Relaxed point defects in B3As2P (Cmc21)

Each is one defect in a periodic cell, named by the atoms that it adds and removes. Nearby atoms may have rearranged, and its site needn't be the most stable one. Unless it was free, the lattice is the bulk crystal's, which may come from another functional.

One interstitial P atom (As24B36P13, charge -2, atomic moments summing to 0.5 μB), loosely relaxed in r2SCAN:
73
Lattice="4.9587 8.5882 0 4.9587 -8.5882 0 0 0 -10.9587" pbc="T T T"
B 6.463 3.842 -10.779
P 4.957 -6.674 -10.357
P 4.944 -0.952 -10.357
As 3.316 -3.85 -10.279
As 6.574 -3.834 -10.314
As 1.626 -0.982 -10.34
As 8.265 -0.96 -10.31
As 3.313 1.885 -10.326
As 6.568 1.871 -10.334
P 4.886 4.799 -10.238
B 4.965 -6.617 -8.368
B 4.957 -0.891 -8.373
B 1.578 -1.006 -8.254
B 3.376 1.86 -8.25
B 6.538 1.873 -8.258
B 4.934 4.851 -8.298
B 3.372 -3.872 -8.223
B 6.548 -3.871 -8.238
B 8.333 -1.002 -8.238
P 4.969 -4.813 -7.611
As 3.33 -1.899 -7.608
As 6.591 -1.914 -7.582
As 1.636 0.948 -7.59
P 4.959 0.908 -7.628
As 8.287 0.955 -7.611
As 3.335 3.813 -7.552
P 4.959 6.647 -7.571
As 6.572 3.82 -7.533
B 4.94 0.814 -5.667
B 5.01 -4.862 -5.639
B 3.409 -1.819 -5.555
B 8.366 0.939 -5.554
B 4.99 6.57 -5.582
B 6.558 -1.889 -5.5
B 1.58 0.992 -5.508
B 3.422 3.837 -5.477
P 4.941 -6.657 -4.858
As 3.464 -3.731 -4.928
P 4.969 -0.937 -4.867
As 6.587 1.714 -4.922
As 3.344 1.882 -4.851
B 6.64 3.788 -4.855
As 6.629 -3.853 -4.833
As 1.648 -0.968 -4.85
As 8.308 -0.984 -4.846
P 4.976 4.787 -4.749
P 7.21 3.382 -3.085
B 4.97 -6.618 -2.866
B 3.666 -3.814 -2.91
B 4.949 -0.859 -2.875
B 6.602 1.625 -2.853
B 6.588 -3.872 -2.75
B 1.575 -1.014 -2.773
B 8.312 -0.969 -2.774
B 3.403 1.865 -2.77
B 4.74 4.973 -2.801
P 5.053 -4.805 -2.119
As 3.348 -1.92 -2.133
As 6.59 -1.902 -2.12
As 1.658 0.938 -2.124
P 4.98 0.914 -2.128
As 8.314 0.906 -2.096
As 3.304 3.807 -2.073
P 4.865 6.73 -2.111
As 6.36 4.642 -1.615
B 4.953 -4.861 -0.13
B 4.947 0.853 -0.144
B 4.927 6.607 -0.118
B 3.369 -1.903 -0.049
B 6.536 -1.879 -0.038
B 1.584 0.972 -0.042
B 8.325 0.98 -0.032
B 3.347 3.837 -0.002

One interstitial As atom (As25B36P12, charge +1), loosely relaxed in r2SCAN:
73
Lattice="4.9587 8.5882 0 4.9587 -8.5882 0 0 0 -10.9587" pbc="T T T"
B 8.346 0.979 -10.956
B 1.603 0.981 -10.938
P 4.982 4.777 -10.361
P 4.976 -6.666 -10.314
As 3.337 -3.822 -10.315
As 6.604 -3.82 -10.317
As 1.643 -0.984 -10.325
As 8.288 -0.978 -10.324
P 4.966 -0.931 -10.328
As 3.348 1.906 -10.328
As 6.605 1.899 -10.317
B 5.022 4.792 -8.405
B 4.885 -6.551 -8.335
B 1.572 -1.236 -8.306
B 8.313 -1.049 -8.254
B 4.945 -0.862 -8.341
B 6.536 1.885 -8.255
B 3.532 1.977 -8.3
B 3.379 -3.832 -8.249
B 6.549 -3.831 -8.244
P 4.926 -4.742 -7.576
As 3.339 -1.907 -7.566
As 6.571 -1.9 -7.575
P 4.978 0.938 -7.579
As 8.209 0.943 -7.563
As 6.624 3.815 -7.571
As 3.435 3.938 -7.597
P 4.916 6.482 -7.626
As 1.867 2.029 -7.264
As 0.744 0.121 -7.166
B 4.957 -4.834 -5.583
B 4.984 0.87 -5.588
B 4.969 6.558 -5.603
B 3.404 -1.88 -5.493
B 6.557 -1.88 -5.498
B 8.325 0.985 -5.481
B 6.561 3.849 -5.488
B 3.411 3.861 -5.492
B 1.595 1.038 -5.373
P 4.927 -6.631 -4.788
As 3.336 -3.819 -4.818
As 6.609 -3.832 -4.839
As 1.673 -1.019 -4.797
As 8.299 -0.975 -4.841
P 4.981 -0.938 -4.844
As 3.394 1.91 -4.779
As 6.603 1.9 -4.815
P 4.982 4.775 -4.817
B 4.972 -0.881 -2.853
B 4.951 -6.598 -2.812
B 6.555 -3.861 -2.757
B 8.347 -0.998 -2.759
B 4.978 4.838 -2.837
B 3.386 -3.855 -2.745
B 1.599 -0.997 -2.72
B 3.399 1.872 -2.714
B 6.557 1.868 -2.741
P 4.971 -4.789 -2.089
As 3.346 -1.904 -2.088
As 6.606 -1.908 -2.102
P 4.981 0.925 -2.095
As 1.644 0.963 -2.075
As 8.291 0.952 -2.076
As 3.337 3.829 -2.089
As 6.613 3.817 -2.09
P 4.968 6.651 -2.106
B 4.976 -4.847 -0.098
B 4.98 0.875 -0.114
B 4.971 6.594 -0.124
B 3.391 -1.876 -0.018
B 6.548 -1.873 -0.025
B 6.568 3.846 -0.028
B 3.383 3.854 -0.023

One interstitial As atom (As25B36P12, charge +3), loosely relaxed in r2SCAN:
73
Lattice="4.9587 8.5882 0 4.9587 -8.5882 0 0 0 -10.9587" pbc="T T T"
As 5.04 -6.704 -10.409
As 3.347 -3.771 -10.413
As 6.548 1.856 -10.409
P 4.965 4.79 -10.358
As 6.63 -3.819 -10.34
As 1.663 -0.992 -10.328
As 8.292 -0.995 -10.337
P 4.981 -0.948 -10.345
As 3.36 1.893 -10.327
P 8.258 2.849 -8.819
B 4.991 -0.899 -8.357
B 4.929 4.869 -8.386
B 5.028 -6.616 -8.254
B 6.606 -3.836 -8.272
B 8.351 -1.055 -8.278
B 1.599 -1.016 -8.255
B 6.538 1.838 -8.259
B 3.399 1.862 -8.256
B 3.428 -3.838 -8.247
As 3.348 -1.865 -7.552
As 6.616 -1.912 -7.571
P 4.954 0.889 -7.573
As 3.347 3.806 -7.57
P 4.976 6.648 -7.587
P 5.098 -4.746 -7.501
As 8.306 0.82 -7.462
As 1.699 0.913 -7.531
As 6.479 3.883 -7.49
B 4.976 0.865 -5.59
B 4.979 6.595 -5.598
B 4.991 -4.849 -5.54
B 3.396 -1.877 -5.488
B 6.566 -1.881 -5.5
B 1.617 0.973 -5.472
B 3.396 3.84 -5.497
B 8.353 0.984 -5.42
B 6.562 3.846 -5.434
P 4.996 -6.671 -4.826
As 3.348 -3.822 -4.828
As 6.634 -3.824 -4.829
As 1.65 -0.982 -4.832
As 8.303 -0.986 -4.825
P 4.984 -0.946 -4.849
As 3.35 1.894 -4.833
As 6.6 1.884 -4.819
P 4.964 4.792 -4.835
B 4.986 -0.895 -2.865
B 4.97 4.84 -2.85
B 4.988 -6.617 -2.838
B 3.395 -3.862 -2.76
B 6.575 -3.858 -2.764
B 1.602 -1.013 -2.768
B 8.352 -1.01 -2.756
B 3.402 1.863 -2.769
B 6.559 1.859 -2.751
P 4.99 -4.789 -2.141
As 3.346 -1.904 -2.119
As 6.615 -1.913 -2.105
As 1.68 0.934 -2.128
P 4.974 0.912 -2.132
As 8.298 0.945 -2.122
As 3.345 3.811 -2.108
As 6.609 3.815 -2.12
P 4.98 6.649 -2.116
B 5.007 -4.786 -0.169
B 4.934 0.834 -0.153
B 1.723 0.908 -0.071
B 8.295 0.924 -0.056
B 4.982 6.598 -0.133
B 6.563 -1.883 -0.033
B 3.396 -1.831 -0.05
B 3.393 3.837 -0.039
B 6.542 3.852 -0.043

One interstitial As atom (As25B36P12, charge -1), loosely relaxed in r2SCAN:
73
Lattice="4.9587 8.5882 0 4.9587 -8.5882 0 0 0 -10.9587" pbc="T T T"
B 3.384 -1.852 -10.934
B 1.585 1.024 -10.936
P 4.923 -6.599 -10.396
As 3.368 1.928 -10.366
As 3.326 -3.794 -10.295
As 6.601 -3.807 -10.321
As 8.292 -0.953 -10.305
As 1.637 -0.935 -10.257
P 4.969 -0.915 -10.315
As 6.601 1.91 -10.311
P 4.971 4.795 -10.329
B 4.799 -6.361 -8.515
B 3.513 2.01 -8.362
B 4.991 4.826 -8.367
B 4.949 -0.842 -8.323
B 3.349 -3.778 -8.223
B 6.541 -3.779 -8.246
B 1.606 -1.2 -8.216
B 8.371 -0.994 -8.232
B 6.56 1.872 -8.234
As 1.678 2.062 -7.656
P 4.885 -4.674 -7.618
As 6.607 -1.846 -7.58
P 4.948 0.964 -7.594
As 8.343 0.987 -7.592
As 6.606 3.821 -7.575
As 3.401 3.923 -7.598
P 4.966 6.533 -7.599
As 3.34 -1.895 -7.541
As 0.992 0.158 -6.952
B 4.988 -4.899 -5.623
B 4.965 0.859 -5.599
B 4.976 6.528 -5.574
B 3.403 -1.921 -5.46
B 6.561 -1.886 -5.504
B 8.362 0.977 -5.501
B 3.387 3.806 -5.514
B 6.556 3.83 -5.491
B 1.615 0.79 -5.179
As 6.608 -3.852 -4.873
P 4.987 -6.702 -4.785
As 3.355 -3.872 -4.824
P 4.976 -0.956 -4.845
As 8.312 -0.988 -4.849
As 3.324 1.846 -4.826
As 6.61 1.877 -4.842
P 4.955 4.732 -4.824
As 1.674 -1.133 -4.628
B 4.97 -0.892 -2.854
B 4.959 -6.612 -2.812
B 6.554 -3.862 -2.786
B 8.359 -1.009 -2.763
B 6.553 1.856 -2.768
B 4.964 4.818 -2.837
B 3.383 -3.868 -2.75
B 3.39 1.849 -2.745
B 1.607 -1.081 -2.61
P 4.972 -4.787 -2.114
As 6.61 -1.911 -2.105
As 1.645 0.925 -2.058
P 4.981 0.917 -2.115
As 8.283 0.943 -2.1
As 3.326 3.81 -2.104
As 6.607 3.805 -2.089
P 4.957 6.619 -2.053
As 3.36 -1.929 -2.033
B 4.96 -4.798 -0.145
B 4.985 0.883 -0.14
B 4.965 6.609 -0.08
B 6.552 -1.859 -0.021
B 8.327 0.996 -0.04
B 3.384 3.874 -0.041
B 6.558 3.863 -0.017

One interstitial As atom (As25B36P12, charge -3), loosely relaxed in r2SCAN:
73
Lattice="4.9587 8.5882 0 4.9587 -8.5882 0 0 0 -10.9587" pbc="T T T"
B 8.305 1.073 -10.754
As 1.644 -0.945 -10.365
P 4.978 -0.914 -10.361
P 4.973 -6.617 -10.328
As 3.341 -3.803 -10.33
As 6.615 -3.814 -10.348
As 8.308 -0.938 -10.27
As 3.331 1.916 -10.311
P 4.963 4.814 -10.34
As 6.553 1.965 -10.204
B 4.969 -6.594 -8.35
B 4.971 -0.868 -8.36
B 4.979 4.844 -8.351
B 6.56 -3.857 -8.281
B 3.391 -3.848 -8.254
B 1.598 -0.989 -8.278
B 8.353 -0.995 -8.21
B 3.395 1.873 -8.232
B 6.544 1.883 -8.172
P 4.983 -4.783 -7.625
As 3.336 -1.892 -7.588
As 6.589 -1.919 -7.617
P 4.979 0.933 -7.56
As 1.65 0.962 -7.602
As 3.342 3.832 -7.573
As 6.616 3.826 -7.553
P 4.992 6.645 -7.613
As 8.301 0.976 -7.514
B 5.007 -4.82 -5.665
B 5.012 6.531 -5.652
B 6.489 -1.956 -5.576
B 5.008 0.867 -5.573
B 3.363 -1.862 -5.495
B 1.634 1.007 -5.539
B 3.409 3.85 -5.489
B 6.589 3.818 -5.482
As 8.25 -1.215 -4.97
B 8.454 0.891 -4.977
P 5.1 -6.55 -4.893
P 4.969 -0.945 -4.86
As 3.355 -3.83 -4.849
As 6.6 -3.843 -4.841
As 1.603 -0.939 -4.835
As 3.36 1.895 -4.83
P 5.013 4.759 -4.841
As 6.657 1.874 -4.747
As 9.077 0.471 -3.064
B 5.28 -6.44 -2.976
B 8.374 -1.535 -3.006
B 4.982 -0.856 -2.867
B 5.02 4.791 -2.858
B 3.398 -3.864 -2.764
B 6.525 -3.856 -2.757
B 1.561 -0.971 -2.757
B 3.396 1.89 -2.763
B 6.415 1.98 -2.696
P 4.983 -4.802 -2.125
As 3.339 -1.897 -2.129
As 6.624 -1.914 -2.128
As 1.737 1.009 -2.099
P 4.909 0.978 -2.123
As 3.341 3.828 -2.123
As 6.614 3.836 -2.082
P 5.006 6.54 -2.144
As 7.527 0.76 -1.576
B 4.978 -4.832 -0.142
B 4.965 0.901 -0.127
B 4.961 6.61 -0.149
B 3.397 -1.855 -0.049
B 6.58 -1.848 -0.049
B 1.597 1.026 -0.037
B 3.396 3.859 -0.038
B 6.552 3.885 -0.011

One interstitial As atom (As25B36P12, charge +2, atomic moments summing to 0.6 μB), loosely relaxed in r2SCAN:
73
Lattice="4.9587 8.5882 0 4.9587 -8.5882 0 0 0 -10.9587" pbc="T T T"
As 5.017 -6.694 -10.391
As 3.342 -3.779 -10.387
P 4.976 -0.946 -10.351
As 6.529 1.838 -10.413
P 4.968 4.783 -10.354
As 6.622 -3.819 -10.327
As 1.663 -0.989 -10.331
As 8.29 -0.997 -10.336
As 3.353 1.885 -10.334
P 8.228 2.814 -8.733
B 4.997 -0.886 -8.36
B 4.94 4.861 -8.379
B 6.617 -3.823 -8.251
B 8.35 -1.075 -8.272
B 1.602 -1.01 -8.256
B 6.538 1.816 -8.294
B 3.407 1.862 -8.257
B 5.022 -6.577 -8.235
B 3.451 -3.821 -8.234
As 3.353 -1.852 -7.565
As 6.622 -1.909 -7.575
As 1.698 0.919 -7.55
P 4.963 0.898 -7.574
As 3.355 3.809 -7.573
P 4.984 6.644 -7.589
P 5.112 -4.722 -7.501
As 8.326 0.789 -7.473
As 6.516 3.913 -7.49
B 4.977 0.864 -5.593
B 4.983 6.593 -5.599
B 5.003 -4.84 -5.544
B 3.398 -1.873 -5.497
B 6.569 -1.879 -5.503
B 1.617 0.976 -5.487
B 3.4 3.842 -5.499
B 8.353 0.979 -5.435
B 6.566 3.847 -5.439
P 4.985 -0.947 -4.853
P 4.994 -6.664 -4.836
As 3.355 -3.82 -4.83
As 6.636 -3.823 -4.823
As 1.654 -0.976 -4.838
As 8.306 -0.986 -4.825
As 3.347 1.894 -4.84
As 6.603 1.883 -4.828
P 4.969 4.79 -4.835
B 4.981 -0.898 -2.872
B 4.97 4.836 -2.85
B 4.982 -6.615 -2.844
B 3.392 -3.862 -2.761
B 6.575 -3.857 -2.76
B 1.602 -1.012 -2.771
B 8.352 -1.014 -2.758
B 3.396 1.863 -2.777
B 6.554 1.855 -2.759
P 4.987 -4.789 -2.134
As 3.343 -1.906 -2.116
As 6.613 -1.913 -2.102
As 1.672 0.936 -2.128
P 4.964 0.909 -2.141
As 8.293 0.94 -2.123
As 3.343 3.809 -2.102
As 6.609 3.81 -2.114
P 4.98 6.646 -2.116
B 4.994 -4.785 -0.16
B 4.928 0.828 -0.175
B 1.697 0.919 -0.068
B 8.285 0.924 -0.058
B 4.982 6.593 -0.131
B 6.56 -1.885 -0.03
B 3.395 -1.845 -0.049
B 3.388 3.836 -0.031
B 6.544 3.84 -0.036

One interstitial As atom (As25B36P12, charge -2, atomic moments summing to 0.5 μB), loosely relaxed in r2SCAN:
73
Lattice="4.9587 8.5882 0 4.9587 -8.5882 0 0 0 -10.9587" pbc="T T T"
B 8.311 1.053 -10.774
As 1.652 -0.953 -10.351
P 4.982 -0.919 -10.355
P 4.974 -6.626 -10.326
As 3.343 -3.807 -10.328
As 6.616 -3.819 -10.344
As 8.312 -0.95 -10.271
As 3.334 1.913 -10.307
P 4.969 4.806 -10.332
As 6.56 1.956 -10.201
B 4.974 -0.872 -8.357
B 4.969 -6.597 -8.344
B 6.564 -3.86 -8.278
B 3.392 -3.85 -8.254
B 1.602 -0.994 -8.27
B 4.98 4.837 -8.345
B 8.354 -1.001 -8.209
B 3.397 1.871 -8.233
B 6.55 1.879 -8.165
P 4.984 -4.782 -7.628
As 3.34 -1.896 -7.586
As 6.592 -1.922 -7.614
P 4.979 0.93 -7.562
As 1.654 0.959 -7.604
As 3.342 3.826 -7.574
As 6.617 3.824 -7.553
P 4.992 6.641 -7.608
As 8.304 0.966 -7.504
B 5.011 -4.805 -5.671
B 6.491 -1.957 -5.57
B 5.003 0.868 -5.576
B 5.008 6.537 -5.643
B 3.368 -1.862 -5.498
B 1.635 1.006 -5.544
B 3.408 3.846 -5.492
B 6.584 3.826 -5.484
B 8.429 0.924 -5.055
As 8.244 -1.199 -4.969
P 5.108 -6.536 -4.914
As 3.355 -3.828 -4.85
P 4.972 -0.945 -4.86
As 6.603 -3.844 -4.845
As 1.615 -0.944 -4.838
As 3.358 1.89 -4.835
As 6.633 1.892 -4.757
P 5.012 4.762 -4.845
As 9.029 0.544 -3.111
B 5.274 -6.449 -2.974
B 8.405 -1.442 -2.964
B 4.987 -0.861 -2.868
B 5.018 4.795 -2.857
B 3.398 -3.867 -2.767
B 6.532 -3.861 -2.761
B 1.596 -0.992 -2.757
B 3.379 1.877 -2.767
B 6.389 1.993 -2.706
P 4.982 -4.797 -2.119
As 3.356 -1.906 -2.121
As 6.628 -1.921 -2.122
As 1.72 0.987 -2.091
P 4.893 0.975 -2.124
As 3.339 3.823 -2.118
As 6.612 3.842 -2.079
P 5.023 6.549 -2.129
As 7.485 0.757 -1.586
B 4.978 -4.836 -0.136
B 4.963 0.897 -0.125
B 4.972 6.606 -0.135
B 3.402 -1.86 -0.043
B 6.581 -1.856 -0.042
B 1.596 1.014 -0.029
B 3.396 3.856 -0.036
B 6.557 3.88 -0.007

One interstitial B atom (As24B37P12, charge +2, atomic moments summing to 0.6 μB), loosely relaxed in r2SCAN:
73
Lattice="4.9587 8.5882 0 4.9587 -8.5882 0 0 0 -10.9587" pbc="T T T"
B 6.542 -1.871 -10.952
B 8.33 1.016 -10.886
B 6.544 3.867 -10.948
P 4.968 -6.638 -10.301
As 3.325 -3.81 -10.3
As 6.598 -3.821 -10.298
As 1.635 -0.961 -10.302
As 8.282 -0.962 -10.283
P 4.958 -0.929 -10.317
As 3.323 1.906 -10.318
As 6.579 1.918 -10.286
P 4.951 4.797 -10.309
B 4.958 -6.588 -8.297
B 4.958 -0.878 -8.328
B 4.946 4.855 -8.325
B 3.373 -3.841 -8.229
B 6.549 -3.847 -8.227
B 1.582 -0.99 -8.226
B 8.33 -0.978 -8.188
B 3.37 1.877 -8.234
B 6.534 1.889 -8.197
P 4.962 -4.77 -7.587
As 3.324 -1.895 -7.567
As 6.589 -1.9 -7.566
P 4.947 0.928 -7.593
As 1.636 0.959 -7.578
As 3.323 3.828 -7.569
As 6.587 3.851 -7.577
P 4.96 6.662 -7.576
As 8.276 0.99 -7.533
B 4.967 -4.805 -5.604
B 4.911 0.823 -5.612
B 4.966 6.601 -5.591
B 3.374 -1.879 -5.492
B 6.538 -1.877 -5.495
B 1.614 0.946 -5.505
B 3.372 3.859 -5.495
B 6.535 3.908 -5.51
B 8.341 0.969 -5.386
P 5.052 -6.601 -4.886
As 6.467 1.972 -4.887
As 3.325 -3.822 -4.814
As 6.598 -3.819 -4.821
As 1.636 -0.984 -4.82
P 4.955 -0.957 -4.833
As 8.28 -1.017 -4.811
As 3.322 1.913 -4.819
P 4.946 4.801 -4.835
B 8.281 1.782 -3.778
B 4.917 -6.547 -2.878
B 4.969 -0.885 -2.846
B 6.59 1.91 -2.773
B 4.963 4.82 -2.843
B 6.539 -3.88 -2.743
B 3.373 -3.827 -2.736
B 8.327 -1.119 -2.745
B 1.57 -1.002 -2.746
B 3.375 1.868 -2.749
P 4.943 -4.769 -2.078
As 3.323 -1.878 -2.075
As 6.573 -1.943 -2.067
As 1.617 0.943 -2.087
P 4.979 0.92 -2.108
As 3.325 3.815 -2.078
As 6.614 3.843 -2.062
P 4.976 6.615 -2.078
As 8.276 0.78 -2.009
B 4.959 -4.832 -0.09
B 4.97 0.882 -0.108
B 4.964 6.604 -0.09
B 3.374 -1.862 -0.003
B 1.576 0.994 -0.004
B 3.373 3.857 -0.005

P in place of one B atom (As24B35P13, charge +2), loosely relaxed in r2SCAN:
72
Lattice="4.9587 8.5882 0 4.9587 -8.5882 0 0 0 -10.9587" pbc="T T T"
P 4.791 -6.571 -10.254
As 3.317 -3.817 -10.291
As 6.593 -3.832 -10.287
As 8.278 -0.966 -10.289
P 4.976 -0.942 -10.302
As 6.589 1.914 -10.288
P 4.958 4.8 -10.309
As 1.649 -1.125 -10.24
As 3.499 1.974 -10.24
B 4.933 -6.594 -8.279
B 4.964 -0.88 -8.313
B 4.957 4.848 -8.315
B 3.372 -3.85 -8.214
B 6.542 -3.858 -8.213
B 1.587 -1.003 -8.178
B 8.332 -0.992 -8.215
B 3.39 1.876 -8.178
B 6.543 1.876 -8.209
P 4.956 -4.78 -7.558
As 6.596 -1.906 -7.555
P 4.974 0.924 -7.556
As 1.632 0.964 -7.57
As 6.592 3.828 -7.553
P 4.949 6.653 -7.559
As 3.34 -1.904 -7.544
As 8.269 0.954 -7.543
As 3.325 3.838 -7.545
B 4.958 -4.837 -5.575
B 4.972 0.873 -5.572
B 4.953 6.601 -5.573
B 3.385 -1.873 -5.475
B 6.546 -1.874 -5.479
B 1.584 0.995 -5.483
B 8.325 0.988 -5.476
B 3.376 3.861 -5.475
B 6.543 3.857 -5.478
P 4.945 -6.65 -4.856
As 3.322 -3.822 -4.822
As 6.593 -3.825 -4.819
As 1.636 -0.974 -4.845
As 8.28 -0.962 -4.82
P 4.965 -0.935 -4.832
As 3.338 1.908 -4.844
As 6.594 1.905 -4.82
P 4.959 4.794 -4.831
B 4.924 -6.587 -2.865
B 1.589 -1.027 -2.762
B 4.967 -0.884 -2.844
B 3.411 1.887 -2.764
B 4.961 4.845 -2.843
B 3.369 -3.855 -2.749
B 6.543 -3.855 -2.743
B 8.33 -0.995 -2.746
B 6.545 1.88 -2.747
As 1.642 0.959 -2.285
P 4.955 -4.785 -2.104
As 3.337 -1.905 -2.092
As 6.597 -1.907 -2.083
P 4.974 0.924 -2.108
As 8.274 0.958 -2.094
As 3.327 3.831 -2.089
As 6.593 3.826 -2.084
P 4.954 6.654 -2.102
B 4.95 -4.818 -0.116
B 4.995 0.85 -0.123
B 4.938 6.595 -0.115
B 3.411 -1.881 -0.021
B 6.551 -1.884 -0.008
P 1.584 1.008 -0.014
B 8.302 0.972 -0.022
B 3.381 3.882 -0.016
B 6.54 3.863 -0.01

P in place of one B atom (As24B35P13, charge +1, atomic moments summing to 0.5 μB), loosely relaxed in r2SCAN:
72
Lattice="4.9587 8.5882 0 4.9587 -8.5882 0 0 0 -10.9587" pbc="T T T"
B 6.539 -1.873 -10.957
P 1.625 0.998 -10.929
P 4.814 -6.567 -10.265
As 3.325 -3.819 -10.298
As 6.594 -3.824 -10.293
As 8.28 -0.971 -10.294
P 4.953 -0.932 -10.306
As 6.596 1.905 -10.298
P 4.955 4.802 -10.31
As 1.618 -1.231 -10.227
As 3.517 2.036 -10.244
B 4.935 -6.587 -8.295
B 4.955 -0.877 -8.316
B 4.953 4.851 -8.32
B 3.374 -3.85 -8.219
B 6.542 -3.854 -8.216
B 1.581 -1.033 -8.191
B 8.334 -0.994 -8.217
B 3.399 1.892 -8.194
B 6.544 1.874 -8.217
P 4.957 -4.781 -7.562
As 6.593 -1.902 -7.56
P 4.972 0.929 -7.564
As 1.64 0.957 -7.602
As 8.274 0.957 -7.552
As 6.592 3.828 -7.561
P 4.949 6.648 -7.558
As 3.335 -1.906 -7.545
As 3.325 3.838 -7.547
B 4.958 -4.838 -5.578
B 4.97 0.875 -5.578
B 4.951 6.6 -5.574
B 3.383 -1.874 -5.474
B 6.544 -1.872 -5.48
B 1.585 0.994 -5.501
B 8.327 0.988 -5.481
B 3.375 3.863 -5.476
B 6.543 3.857 -5.483
P 4.949 -6.652 -4.859
As 3.322 -3.822 -4.82
As 6.592 -3.823 -4.815
As 1.634 -0.97 -4.839
As 8.28 -0.962 -4.817
P 4.962 -0.933 -4.83
As 3.334 1.908 -4.846
As 6.594 1.904 -4.823
P 4.959 4.793 -4.83
B 4.93 -6.588 -2.868
B 1.583 -1.013 -2.75
B 4.962 -0.882 -2.84
B 3.402 1.888 -2.762
B 4.96 4.847 -2.843
B 3.37 -3.853 -2.746
B 6.543 -3.855 -2.738
B 8.33 -0.994 -2.739
B 6.545 1.877 -2.747
As 1.638 0.972 -2.244
P 4.955 -4.789 -2.099
As 3.329 -1.901 -2.084
As 6.594 -1.905 -2.075
P 4.969 0.928 -2.104
As 8.279 0.962 -2.089
As 3.33 3.831 -2.082
As 6.593 3.824 -2.083
P 4.956 6.651 -2.095
B 4.954 -4.826 -0.113
B 4.988 0.864 -0.118
B 4.928 6.568 -0.113
B 3.401 -1.891 -0.014
B 8.317 0.976 -0.014
B 3.392 3.899 -0.015
B 6.541 3.861 -0.006

As in place of one B atom (As25B35P12, charge +2), loosely relaxed in r2SCAN:
72
Lattice="4.9587 8.5882 0 4.9587 -8.5882 0 0 0 -10.9587" pbc="T T T"
As 3.317 -3.813 -10.293
As 6.593 -3.839 -10.284
As 8.281 -0.967 -10.285
P 4.977 -0.944 -10.3
As 6.587 1.912 -10.289
P 4.956 4.804 -10.312
P 4.737 -6.543 -10.234
As 1.654 -1.168 -10.223
As 3.553 1.994 -10.222
B 4.919 -6.587 -8.27
B 4.964 -0.88 -8.311
B 4.956 4.85 -8.315
B 6.542 -3.86 -8.211
B 3.37 -3.848 -8.213
B 1.586 -1.008 -8.17
B 8.332 -0.993 -8.213
B 3.399 1.88 -8.169
B 6.541 1.876 -8.208
P 4.953 -4.775 -7.553
As 6.596 -1.907 -7.554
P 4.976 0.922 -7.55
As 1.63 0.967 -7.579
As 6.591 3.829 -7.553
P 4.947 6.651 -7.554
As 3.342 -1.903 -7.54
As 8.263 0.952 -7.538
As 3.326 3.841 -7.54
B 4.956 -4.833 -5.575
B 4.975 0.871 -5.572
B 4.95 6.6 -5.573
B 3.387 -1.875 -5.474
B 6.547 -1.876 -5.476
B 1.582 0.996 -5.491
B 8.321 0.986 -5.476
B 3.376 3.865 -5.474
B 6.542 3.857 -5.478
P 4.94 -6.648 -4.865
As 1.636 -0.977 -4.855
As 3.342 1.91 -4.855
As 3.321 -3.821 -4.82
As 6.592 -3.826 -4.815
As 8.28 -0.962 -4.816
P 4.966 -0.936 -4.829
As 6.594 1.905 -4.82
P 4.959 4.794 -4.83
B 4.921 -6.586 -2.879
B 1.59 -1.033 -2.776
B 4.969 -0.886 -2.842
B 3.416 1.888 -2.779
B 4.961 4.845 -2.842
B 3.368 -3.856 -2.748
B 6.543 -3.856 -2.739
B 8.331 -0.996 -2.742
B 6.546 1.879 -2.748
As 1.646 0.956 -2.349
P 4.954 -4.788 -2.105
As 3.336 -1.905 -2.092
As 6.598 -1.909 -2.08
P 4.974 0.924 -2.11
As 8.276 0.959 -2.095
As 3.328 3.828 -2.088
As 6.593 3.826 -2.084
P 4.956 6.655 -2.102
B 4.939 -4.813 -0.114
B 5.002 0.847 -0.125
B 4.939 6.591 -0.113
B 3.413 -1.886 -0.019
B 6.553 -1.887 -0.005
As 1.589 1.014 -0.025
B 8.295 0.973 -0.02
B 3.391 3.885 -0.015
B 6.538 3.864 -0.01

As in place of one B atom (As25B35P12, charge +1, atomic moments summing to 0.5 μB), loosely relaxed in r2SCAN:
72
Lattice="4.9587 8.5882 0 4.9587 -8.5882 0 0 0 -10.9587" pbc="T T T"
B 6.55 -1.878 -10.954
As 1.584 1.004 -10.934
As 3.326 -3.81 -10.303
As 6.595 -3.831 -10.292
As 8.288 -0.968 -10.292
P 4.965 -0.937 -10.306
As 6.591 1.898 -10.299
P 4.954 4.801 -10.316
P 4.702 -6.504 -10.215
As 1.646 -1.248 -10.208
As 3.567 2.028 -10.218
B 4.909 -6.574 -8.278
B 4.96 -0.877 -8.316
B 4.953 4.848 -8.321
B 6.542 -3.858 -8.216
B 3.375 -3.846 -8.221
B 1.585 -1.034 -8.177
B 8.336 -0.996 -8.216
B 3.407 1.89 -8.179
B 6.542 1.871 -8.217
P 4.953 -4.773 -7.555
As 6.596 -1.905 -7.559
P 4.976 0.925 -7.556
As 1.632 0.961 -7.6
As 6.594 3.827 -7.563
P 4.949 6.645 -7.555
As 3.341 -1.905 -7.542
As 8.265 0.952 -7.543
As 3.327 3.84 -7.544
B 4.956 -4.832 -5.578
B 4.976 0.871 -5.577
B 4.949 6.597 -5.576
B 3.388 -1.875 -5.476
B 6.546 -1.875 -5.478
B 1.585 0.995 -5.5
B 8.323 0.986 -5.48
B 3.377 3.866 -5.477
B 6.543 3.857 -5.485
P 4.943 -6.648 -4.868
As 1.636 -0.977 -4.853
As 3.343 1.91 -4.856
As 3.321 -3.821 -4.82
As 6.593 -3.826 -4.812
As 8.282 -0.962 -4.814
P 4.965 -0.935 -4.828
As 6.594 1.904 -4.821
P 4.96 4.793 -4.829
B 4.925 -6.585 -2.883
B 1.589 -1.018 -2.772
B 4.968 -0.885 -2.839
B 3.41 1.885 -2.78
B 4.961 4.846 -2.841
B 3.369 -3.852 -2.747
B 6.544 -3.856 -2.734
B 8.334 -0.994 -2.737
B 6.545 1.877 -2.748
As 1.641 0.967 -2.324
P 4.953 -4.789 -2.101
As 3.331 -1.9 -2.086
As 6.599 -1.906 -2.072
P 4.97 0.926 -2.106
As 8.28 0.964 -2.09
As 3.332 3.825 -2.083
As 6.594 3.824 -2.083
P 4.962 6.653 -2.096
B 4.94 -4.81 -0.112
B 4.997 0.853 -0.123
B 4.942 6.574 -0.11
B 3.413 -1.889 -0.016
B 8.298 0.977 -0.014
B 3.396 3.887 -0.013
B 6.542 3.859 -0.007
